Relaxed structures: F-43m GaP(100) on Pm-3m PbTiO3(100)

2 cells of GaP(100) on 2 of PbTiO3(100), with [001] along [011]; the film is strained by +2.3% and +2.3% in the plane and −2.1% along its normal. The learned potential PET-MAD placed the film on the substrate, for up to three pairs of terminations. DFT then relaxed up to 6 Å on each side of the interface, with the rest of the substrate held and the rest of the film rigid, and the same atoms of each slab alone.

The strained slab of F-43m GaP(100) alone (14 Ga and 14 P atoms), relaxed in r2SCAN+rVV10:
28
Lattice="3.9296 3.9296 0 -3.9296 3.9296 0 0 0 30.24" pbc="T T F"
Ga 2.047 3.925 6.848
P -1.882 2.177 7.017
P -1.882 5.673 7.018
Ga 0.082 1.96 8.444
Ga 0.083 5.89 8.444
P -3.842 3.925 9.798
P 0.078 3.925 9.798
Ga -1.882 3.926 11.129
Ga 2.047 3.925 11.125
P -1.882 1.961 12.459
P -1.882 5.89 12.459
Ga 0.083 1.961 13.788
Ga 0.083 5.89 13.788
P -3.847 3.926 15.118
P 0.083 3.926 15.118
Ga -1.882 3.926 16.448
Ga 2.047 3.926 16.448
P -1.882 1.961 17.777
P -1.882 5.89 17.777
Ga 0.083 1.966 19.103
Ga 0.083 5.894 19.104
P -3.847 3.93 20.426
P 0.083 3.929 20.426
Ga -1.882 3.929 21.783
Ga 2.048 3.931 21.784
P -1.661 5.894 23.204
P 1.833 5.898 23.205
Ga 0.086 1.962 23.324

The interface (14 Ga, 30 O, 14 P, 10 Pb and 10 Ti atoms), relaxed in r2SCAN+rVV10:
78
Lattice="3.9296 3.9296 0 -3.9296 3.9296 0 0 0 50.4" pbc="T T F"
O 0.057 2.022 6.859
O -1.902 3.98 6.863
O 2.028 3.98 6.863
O 0.057 5.951 6.859
Ti 1.885 1.895 7.003
Ti 1.885 5.824 7.003
Pb -0.123 3.829 8.695
Pb 3.807 3.829 8.695
O -1.912 2.011 8.828
O -1.912 5.941 8.828
Ti 1.895 1.903 10.848
O 0.043 2.012 10.826
O -1.908 3.965 10.828
O 2.021 3.965 10.828
Ti 1.895 5.833 10.848
O 0.042 5.941 10.826
Pb 0 0 12.768
O -1.965 1.965 12.768
O 1.965 1.965 12.768
Pb 0 3.93 12.768
Ti -1.965 1.965 14.733
O 0 1.965 14.733
Ti 1.965 1.965 14.733
O -1.965 3.93 14.733
O 1.965 3.93 14.733
O 0 5.894 14.733
Pb 0 0 16.698
O -1.965 1.965 16.698
O 1.965 1.965 16.698
Pb 0 3.93 16.698
Ti -1.965 1.965 18.663
O 0 1.965 18.663
Ti 1.965 1.965 18.663
O -1.965 3.93 18.663
O 1.965 3.93 18.663
O 0 5.894 18.663
O 1.875 1.97 20.618
Pb 0.171 3.906 20.619
Pb -3.76 3.955 20.621
O 1.908 5.89 20.642
O -0.075 1.849 22.573
Ti -1.876 1.962 22.577
O -1.971 3.912 22.638
O 1.754 3.946 22.617
Ti -1.823 5.899 22.629
O -0.015 6.005 22.614
O 1.772 1.978 24.443
Pb 0.38 3.831 24.597
Pb -3.544 4.034 24.562
O 1.89 5.87 24.689
Ga 1.93 5.893 26.596
P 1.857 3.755 27.321
P -2.071 4.103 27.315
Ga -0.093 3.946 28.708
Ga 3.84 3.909 28.707
P -0.12 1.962 30.029
P -0.116 5.893 30.055
Ga 1.841 1.963 31.37
Ga 1.854 5.892 31.372
P -2.081 3.928 32.703
P 1.849 3.928 32.703
Ga -0.116 3.928 34.033
Ga 3.814 3.928 34.033
P -0.116 1.963 35.362
P -0.116 5.892 35.362
Ga 1.849 1.963 36.692
Ga 1.849 5.892 36.692
P -2.081 3.928 38.022
P 1.849 3.928 38.022
Ga -0.116 3.933 39.347
Ga 3.814 3.932 39.349
P -0.116 1.967 40.67
P -0.116 5.896 40.671
Ga 1.849 1.966 42.027
Ga 1.85 5.898 42.028
P -2.295 3.935 43.449
P 2.07 3.931 43.448
Ga -0.112 3.929 43.569

The interface (14 Ga, 30 O, 14 P, 10 Pb and 10 Ti atoms), relaxed in r2SCAN+rVV10:
78
Lattice="3.9296 3.9296 0 -3.9296 3.9296 0 0 0 51.2" pbc="T T F"
O 1.829 1.958 6.519
Pb -3.491 3.977 6.534
Pb 0.438 3.977 6.534
O 1.829 5.888 6.519
O -0.039 1.934 8.441
Ti -1.837 1.986 8.393
O -2.087 3.921 8.402
O 1.842 3.921 8.402
Ti -1.837 5.916 8.393
O -0.039 5.864 8.441
O 1.879 1.951 10.416
Pb -3.72 3.962 10.448
Pb 0.21 3.962 10.448
O 1.879 5.88 10.416
Ti -1.965 1.965 12.376
O 0 1.965 12.376
Ti 1.965 1.965 12.376
O -1.965 3.93 12.376
O 1.965 3.93 12.376
O 0 5.894 12.376
Pb 0 0 14.341
O -1.965 1.965 14.341
O 1.965 1.965 14.341
Pb 0 3.93 14.341
Ti -1.965 1.965 16.306
O 0 1.965 16.306
Ti 1.965 1.965 16.306
O -1.965 3.93 16.306
O 1.965 3.93 16.306
O 0 5.894 16.306
Pb 0 0 18.271
O -1.965 1.965 18.271
O 1.965 1.965 18.271
Pb 0 3.93 18.271
O -1.883 3.952 20.148
Ti 1.912 1.937 20.188
O 0.043 1.971 20.249
O 0.033 5.937 20.217
Ti 1.896 5.884 20.237
O 2.003 3.945 20.318
O -1.929 2.181 22.206
Pb -0.152 3.879 22.212
Pb 3.855 3.927 22.241
O -1.889 5.725 22.223
O 2.02 3.924 23.921
Ti 1.863 2.064 24.05
O 0.069 1.938 24.094
Ti 1.824 5.78 24.137
O 0.031 5.909 24.195
O -1.859 3.986 24.403
P -1.73 3.424 25.982
Ga 0.587 3.628 26.957
Ga 0.143 7.588 27.247
P 0.068 1.743 28.44
P 0.1 5.555 28.423
Ga -1.873 5.592 29.758
Ga 2.046 5.636 29.785
P 2.053 3.645 31.103
P -1.876 3.656 31.125
Ga 0.089 3.652 32.44
Ga 0.089 7.581 32.44
P 0.089 1.687 33.77
P 0.089 5.616 33.77
Ga -1.876 5.616 35.1
Ga 2.053 5.616 35.1
P -1.876 3.652 36.429
P 2.053 3.652 36.429
Ga 0.089 3.652 37.759
Ga 0.089 7.581 37.759
P 0.086 1.687 39.067
P 0.086 5.617 39.098
Ga -1.908 5.621 40.412
Ga 2.079 5.621 40.409
P -1.878 3.654 41.76
P 2.05 3.657 41.763
Ga 0.087 4.147 43.003
Ga 0.089 7.095 42.999
P 0.046 5.624 44.679

The strained slab of F-43m GaP(100) alone (14 Ga and 14 P atoms), relaxed in r2SCAN+rVV10:
28
Lattice="3.9296 3.9296 0 -3.9296 3.9296 0 0 0 33.6" pbc="T T F"
P -1.884 3.675 7.213
Ga -3.337 3.712 8.886
Ga -0.43 3.711 8.886
P 0.085 1.746 10.13
P 0.079 5.676 10.129
Ga -1.883 5.692 11.484
Ga 2.047 5.653 11.479
P -1.881 3.707 12.807
P 2.049 3.709 12.822
Ga 0.084 3.708 14.144
Ga 0.084 7.638 14.144
P 0.084 1.743 15.474
P 0.084 5.673 15.474
Ga -1.881 5.673 16.803
Ga 2.049 5.673 16.803
P -1.881 3.708 18.133
P 2.049 3.708 18.133
Ga 0.084 3.708 19.463
Ga 0.084 7.638 19.463
P 0.081 1.743 20.771
P 0.081 5.673 20.801
Ga -1.912 5.677 22.116
Ga 2.074 5.678 22.112
P -1.882 3.711 23.464
P 2.045 3.714 23.467
Ga 0.082 4.203 24.707
Ga 0.084 7.152 24.702
P 0.042 5.681 26.382
